Relaxed crystal structures

Ac2NiMnO6 (I4/mmm), relaxed in r2SCAN+U:
{"group": "I4/mmm", "cell": {"a": 5.556, "c": 15.701}, "sites": [["Ac", "4c", 0, 0.5, 0], ["Ac", "4d", 0, 0.5, 0.25], ["Ni", "4e", 0, 0, 0.1247], ["Mn", "4e", 0, 0, 0.3738], ["O", "2a", 0, 0, 0], ["O", "2b", 0, 0, 0.5], ["O", "4e", 0, 0, 0.2543], ["O", "16m", 0.2586, 0.2586, 0.1256]]}
